Relaxed structures: P41212 SiO2(101) on R-3c Al2O3(0001)

1 cell of SiO2(101) on 2 of Al2O3(0001), with [010] along [1-210]; the film is strained by −2.7% and −4.1% in the plane and −0.5% along its normal. The learned potential PET-MAD placed the film on the substrate, for up to three pairs of terminations. DFT then relaxed up to 6 Å on each side of the interface, with the rest of the substrate held and the rest of the film rigid, and the same atoms of each slab alone.

The interface (32 Al, 88 O and 20 Si atoms), relaxed in r2SCAN+rVV10:
140
Lattice="4.7491 0 0 0 8.2256 0 0 0 50.4" pbc="T T F"
Al 0.001 2.742 6.872
Al 2.375 6.855 6.872
O 3.249 0.062 7.065
O 0.804 1.268 7.065
O 3.071 2.781 7.064
O 0.875 4.175 7.065
O 3.178 5.381 7.065
O 0.697 6.894 7.064
Al 2.375 1.37 7.947
Al 0 5.483 7.947
Al 0 0 8.211
Al 2.375 4.112 8.211
O 1.637 0.089 9.211
O 3.853 1.371 9.212
O 1.634 2.649 9.211
O 4.012 4.202 9.211
O 1.478 5.484 9.212
O 4.009 6.762 9.211
Al 0 2.741 10.086
Al 2.375 6.854 10.086
Al 2.374 1.371 10.543
Al 0 5.484 10.543
O 0.727 1.482 11.389
O 3.295 2.742 11.389
O 0.727 4.001 11.389
O 3.102 5.595 11.389
O 0.92 6.855 11.389
O 3.102 8.114 11.389
Al 0 0 12.227
Al 2.375 4.113 12.227
Al 0 2.742 12.709
Al 2.375 6.855 12.709
O 1.454 0 13.547
O 4.022 1.26 13.547
O 1.647 2.853 13.547
O 3.829 4.113 13.547
O 1.647 5.372 13.547
O 4.022 6.966 13.547
Al 2.375 1.371 14.385
Al 0 5.484 14.385
Al 0 0 14.868
Al 2.375 4.113 14.868
O 3.102 0.111 15.706
O 0.92 1.371 15.706
O 3.102 2.631 15.706
O 0.727 4.224 15.706
O 3.295 5.484 15.706
O 0.727 6.743 15.706
Al 0 2.742 16.544
Al 2.375 6.855 16.544
Al 2.375 1.371 17.027
Al 0 5.484 17.027
O 4.022 1.482 17.865
O 1.454 2.742 17.865
O 4.022 4.001 17.865
O 1.647 5.595 17.865
O 3.829 6.855 17.865
O 1.647 8.114 17.865
Al 4.748 0 18.707
Al 2.367 4.115 18.675
Al 0.013 2.711 19.206
Al 2.373 6.881 19.183
O 3.324 0.004 19.992
O 0.799 1.258 20.017
O 3.092 2.814 20.011
O 0.751 6.904 20.009
O 0.898 4.144 20.107
O 3.019 5.353 20.056
Al 4.607 5.5 20.892
Al 2.431 1.316 21.031
Al 2.445 3.967 21.273
Al 0.113 8.214 21.305
O 1.686 0.07 22.145
O 3.954 1.357 22.099
O 4.136 6.762 22.05
O 3.988 4.214 22.166
O 1.645 2.777 22.297
Al 4.717 2.746 22.785
Al 2.786 7.262 23.014
O 1.908 5.892 23.664
O 3.703 8.038 24.264
O 4.149 2.542 24.736
Si 1.988 5.561 25.219
Si 3.574 1.004 25.256
O 1.144 4.23 25.611
O 2.022 1.229 25.652
O 3.485 5.083 25.653
Si 4.39 3.79 25.897
O 1.52 6.824 26.139
Si 1.24 0.13 26.569
O 4.444 0.575 26.556
O 4.185 3.164 27.379
O 1.808 0.384 28.039
Si 4.005 3.622 28.937
O 4.42 5.176 28.95
O 2.462 3.466 29.382
O 3.835 7.682 29.511
Si 2.282 8.097 29.459
O 1.459 6.795 29.936
Si 4.655 6.379 29.989
O 0.087 2.783 30.067
O 2.037 1.075 30.495
Si 1.633 2.63 30.485
O 4.255 5.873 31.47
O 1.877 3.199 31.973
O 4.41 7.998 32.946
Si 4.008 6.442 32.958
O 2.462 6.288 33.375
O 3.835 2.278 33.505
Si 2.282 2.693 33.453
O 1.459 1.391 33.929
Si 4.655 0.975 33.983
O 0.087 5.605 34.061
O 2.037 3.896 34.489
Si 1.633 5.452 34.478
O 4.255 0.469 35.464
O 1.877 6.02 35.966
O 4.41 2.594 36.939
Si 4.008 1.038 36.952
O 2.462 0.884 37.369
Si 2.282 5.515 37.447
O 3.835 5.1 37.498
O 1.459 4.213 37.923
Si 4.655 3.797 37.976
O 0.087 0.201 38.054
Si 1.637 0.05 38.476
O 2.032 6.713 38.503
O 4.162 3.313 39.412
O 1.878 0.569 39.996
Si 3.62 3.614 40.892
O 2.053 3.381 40.997
O 3.942 5.249 41.136
Si 2.055 0.18 41.55
Si 4.485 6.585 41.676
O 1.25 6.963 41.783
O 3.581 7.854 41.832
O 4.444 2.752 41.934
Si 1.266 2.949 42.427
O 1.701 1.321 42.574
O 1.493 3.986 43.538

The strained slab of P41212 SiO2(101) alone (40 O and 20 Si atoms), relaxed in r2SCAN+rVV10:
60
Lattice="4.7491 0 0 0 8.2256 0 0 0 33.6" pbc="T T F"
O 3.618 7.699 7.242
O 3.997 2.273 7.984
Si 3.495 0.67 8.217
O 1.087 4.121 8.521
O 1.931 0.961 8.676
Si 2.016 5.379 8.724
O 3.497 4.886 8.762
Si 4.372 3.486 8.933
O 1.455 6.644 9.421
O 4.311 0.306 9.648
Si 1.129 0.041 9.695
O 4.303 3.11 10.512
O 1.739 0.338 11.149
Si 4.026 3.593 12.039
O 4.417 5.155 12.04
O 2.473 3.442 12.477
O 3.845 7.657 12.607
Si 2.292 8.072 12.555
O 1.469 6.771 13.031
Si 4.666 6.355 13.084
O 0.097 2.759 13.163
O 2.047 1.05 13.591
Si 1.644 2.606 13.58
O 4.266 5.848 14.565
O 1.888 3.174 15.068
O 4.42 7.973 16.041
Si 4.019 6.417 16.053
Si 2.292 2.668 16.548
O 2.473 6.263 16.471
O 3.845 2.253 16.6
O 1.469 1.367 17.024
Si 4.666 0.951 17.078
O 0.097 5.58 17.156
O 2.047 3.872 17.584
Si 1.644 5.428 17.573
O 4.266 0.444 18.559
O 1.888 5.996 19.062
Si 4.019 1.013 20.047
O 4.42 2.57 20.035
O 2.473 0.859 20.464
Si 2.292 5.49 20.542
O 3.845 5.075 20.594
O 1.469 4.188 21.018
O 0.097 0.176 21.15
Si 4.666 3.772 21.071
Si 1.648 0.026 21.572
O 2.043 6.688 21.599
O 4.173 3.289 22.507
O 1.888 0.545 23.091
Si 3.631 3.59 23.987
O 2.063 3.356 24.092
O 3.953 5.225 24.231
Si 2.066 0.155 24.646
Si 4.496 6.56 24.772
O 1.26 6.938 24.878
O 3.591 7.829 24.927
O 4.455 2.727 25.029
Si 1.276 2.924 25.522
O 1.712 1.296 25.669
O 1.504 3.962 26.633
